Relaxed structures: Fm-3m SrS(100) on P42/mnm MgTa2O6(100)

5 cells of SrS(100) on 2 of MgTa2O6(100), with [031] along [001]; the film is strained by −1.2% and −3.7% in the plane and +1.0% along its normal. The learned potential PET-MAD placed the film on the substrate, for up to three pairs of terminations. DFT then relaxed up to 6 Å on each side of the interface, with the rest of the substrate held and the rest of the film rigid, and the same atoms of each slab alone.

The interface (16 Mg, 96 O, 30 S, 30 Sr and 32 Ta atoms), relaxed in r2SCAN+rVV10:
204
Lattice="0 9.1756 0 -9.4115 0 0 0 0 50.4" pbc="T T F"
O -6.588 6.266 7.047
O -1.882 6.266 7.047
O -6.583 2.908 7.051
O -1.877 2.908 7.051
O -6.279 0 7.184
O -1.573 0 7.184
Mg -7.057 4.588 8.026
Mg -2.352 4.588 8.026
Ta -6.952 1.528 8.156
Ta -2.246 1.528 8.156
Ta -6.952 7.645 8.153
Ta -2.247 7.645 8.153
O -8.205 9.173 8.771
O -3.499 9.173 8.771
O -8.175 2.949 9.01
O -3.469 2.949 9.01
O -8.171 6.227 9.015
O -3.465 6.227 9.015
O -5.72 1.589 9.565
O -1.014 1.589 9.565
O -5.669 4.588 9.597
O -0.963 4.588 9.597
O -5.719 7.586 9.562
O -1.013 7.586 9.562
Mg -9.374 -0.001 10.441
Mg -4.668 -0.001 10.441
Ta -9.398 3.071 10.473
Ta -4.692 3.071 10.473
Ta -9.397 6.106 10.474
Ta -4.691 6.106 10.474
O -8.469 1.605 11.406
O -3.764 1.605 11.406
O -8.511 4.588 11.362
O -3.806 4.588 11.362
O -8.471 7.571 11.407
O -3.765 7.571 11.407
O -6.168 0 11.929
O -1.462 0 11.929
O -6.128 2.977 11.881
O -1.422 2.977 11.881
O -6.129 6.199 11.881
O -1.423 6.199 11.881
Ta -7.059 1.539 12.826
Ta -2.353 1.539 12.826
Mg -7.059 4.588 12.826
Mg -2.353 4.588 12.826
Ta -7.059 7.637 12.826
Ta -2.353 7.637 12.826
O -7.955 0 13.723
O -3.25 0 13.723
O -8.009 2.984 13.776
O -3.303 2.984 13.776
O -8.009 6.192 13.776
O -3.303 6.192 13.776
O -5.656 1.604 14.229
O -0.95 1.604 14.229
O -5.656 7.571 14.229
O -0.95 7.571 14.229
O -5.603 4.588 14.282
O -0.897 4.588 14.282
Mg -4.706 0 15.179
Mg 0 0 15.179
Ta -4.706 3.049 15.179
Ta 0 3.049 15.179
Ta -4.706 6.127 15.179
Ta 0 6.127 15.179
O -8.461 1.604 16.129
O -3.756 1.604 16.129
O -8.515 4.588 16.076
O -3.809 4.588 16.076
O -8.461 7.571 16.129
O -3.756 7.571 16.129
O -6.162 0 16.635
O -1.456 0 16.635
O -6.108 2.984 16.582
O -1.403 2.984 16.582
O -6.108 6.192 16.582
O -1.403 6.192 16.582
Ta -7.059 1.539 17.532
Ta -2.353 1.539 17.532
Mg -7.059 4.588 17.532
Mg -2.353 4.588 17.532
Ta -7.059 7.637 17.532
Ta -2.353 7.637 17.532
O -7.955 0 18.429
O -3.25 0 18.429
O -8.009 2.984 18.482
O -3.303 2.984 18.482
O -8.009 6.192 18.482
O -3.303 6.192 18.482
O -5.656 1.604 18.935
O -0.95 1.604 18.935
O -5.656 7.571 18.935
O -0.95 7.571 18.935
O -5.603 4.588 18.988
O -0.897 4.588 18.988
Mg -4.706 0 19.885
Mg 0 0 19.885
Ta -4.706 3.049 19.885
Ta 0 3.049 19.885
Ta -4.706 6.127 19.885
Ta 0 6.127 19.885
O -8.47 1.608 20.813
O -3.769 1.598 20.821
O -8.528 4.585 20.791
O -3.807 4.585 20.785
O -8.475 7.56 20.821
O -3.744 7.549 20.854
O -6.114 3.006 21.282
O -1.431 2.997 21.267
O -6.118 6.174 21.333
O -1.378 6.187 21.345
O -6.148 9.109 21.326
O -1.436 9.137 21.361
Ta -6.97 1.433 22.123
Ta -2.332 1.509 22.212
Mg -7.085 4.563 22.282
Mg -2.268 4.565 22.305
Ta -7.161 7.519 22.339
Ta -2.319 7.635 22.253
O -8.008 0.003 23.05
O -3.373 6.141 23.109
O -7.997 2.942 23.154
O -3.353 2.94 23.178
O -8.146 6.192 23.239
O -3.267 9.174 23.153
O -5.73 1.589 23.587
O -1.015 1.693 23.552
O -5.779 7.541 23.73
O -1.155 7.495 23.816
O -5.849 4.566 23.958
O -1.056 4.555 24.003
Mg -0.043 0.076 24.402
Ta -9.218 3.129 24.533
Ta -4.664 3.062 24.518
Ta -4.582 6.108 24.515
Mg -4.746 9.159 24.641
Ta -0.03 6.222 24.977
O -3.779 4.566 25.355
O -8.382 4.622 25.475
O -8.642 7.782 25.497
O -9.134 1.656 25.643
O -4.103 7.462 25.651
O -4.567 1.732 25.786
S -1.018 6.101 27.193
Sr -9.175 9.093 27.819
Sr -7.41 5.262 28.111
Sr -3.716 7.167 28.11
S -2.599 0.64 28.247
Sr -5.47 1.623 28.209
Sr -1.824 3.367 28.211
S -6.483 8.045 28.188
S -4.641 4.401 28.303
S -8.327 2.616 28.403
Sr -2.663 0.691 31.199
Sr -8.335 2.514 31.249
S -1.763 3.496 31.183
Sr -4.615 4.38 31.23
S -7.458 5.312 31.191
S -3.608 7.113 31.195
Sr -6.464 8.046 31.177
S -9.278 8.922 31.161
S -5.49 1.608 31.254
Sr -0.817 6.226 31.336
S -2.695 0.7 34.252
Sr -5.518 1.618 34.252
S -8.342 2.535 34.252
Sr -1.754 3.453 34.252
S -4.577 4.371 34.252
Sr -7.401 5.288 34.252
S -0.812 6.206 34.252
Sr -3.636 7.123 34.252
S -6.459 8.041 34.252
Sr -9.283 8.958 34.252
Sr -2.695 0.7 37.295
S -5.518 1.618 37.295
Sr -8.342 2.535 37.295
S -1.754 3.453 37.295
Sr -4.577 4.371 37.295
S -7.401 5.288 37.295
Sr -0.812 6.206 37.295
S -3.636 7.123 37.295
Sr -6.459 8.041 37.295
S -9.283 8.958 37.295
S -2.69 0.704 40.321
Sr -5.513 1.618 40.338
S -8.337 2.539 40.321
Sr -1.749 3.454 40.338
S -4.573 4.374 40.321
Sr -7.396 5.289 40.338
S -0.808 6.209 40.321
Sr -3.631 7.124 40.338
S -6.455 8.044 40.321
Sr -9.278 8.959 40.338
Sr -2.689 0.7 43.307
Sr -8.336 2.535 43.307
Sr -4.571 4.37 43.307
Sr -0.806 6.205 43.307
Sr -6.453 8.04 43.307
S -5.512 1.618 43.352
S -1.747 3.454 43.352
S -7.394 5.289 43.352
S -3.63 7.124 43.352
S -9.277 8.959 43.352

The strained slab of Fm-3m SrS(100) alone (30 S and 30 Sr atoms), relaxed in r2SCAN+rVV10:
60
Lattice="0 9.1756 0 -9.4115 0 0 0 0 28.8" pbc="T T F"
S -2.687 0.675 6.821
S -8.334 2.51 6.822
S -4.57 4.345 6.821
S -0.804 6.18 6.821
S -6.452 8.015 6.82
Sr -5.51 1.592 6.867
Sr -1.746 3.427 6.868
Sr -7.393 5.262 6.867
Sr -3.628 7.097 6.867
Sr -9.275 8.932 6.867
Sr -2.69 0.675 9.835
Sr -8.337 2.511 9.834
Sr -4.573 4.346 9.835
Sr -0.808 6.181 9.835
Sr -6.455 8.016 9.835
S -5.515 1.594 9.854
S -1.75 3.429 9.854
S -7.397 5.265 9.854
S -3.633 7.099 9.854
S -9.279 8.934 9.854
S -2.693 0.676 12.881
Sr -5.516 1.594 12.881
S -8.34 2.511 12.881
Sr -1.752 3.429 12.881
S -4.575 4.347 12.881
Sr -7.399 5.264 12.881
S -0.81 6.182 12.881
Sr -3.634 7.099 12.881
S -6.457 8.017 12.881
Sr -9.281 8.934 12.881
Sr -2.693 0.676 15.923
S -5.516 1.594 15.923
Sr -8.34 2.511 15.923
S -1.752 3.429 15.923
Sr -4.575 4.347 15.923
S -7.399 5.264 15.923
Sr -0.81 6.182 15.923
S -3.634 7.099 15.923
Sr -6.457 8.017 15.923
S -9.281 8.934 15.923
S -2.688 0.68 18.949
S -8.335 2.515 18.949
S -4.571 4.35 18.949
S -0.806 6.185 18.949
S -6.453 8.02 18.949
Sr -5.511 1.594 18.966
Sr -1.747 3.43 18.966
Sr -7.394 5.265 18.966
Sr -3.629 7.1 18.966
Sr -9.276 8.935 18.966
Sr -2.687 0.676 21.935
Sr -8.334 2.511 21.935
Sr -4.569 4.346 21.935
Sr -0.804 6.181 21.935
Sr -6.451 8.016 21.935
S -5.51 1.594 21.98
S -1.745 3.429 21.98
S -7.392 5.265 21.98
S -3.628 7.1 21.98
S -9.274 8.935 21.98
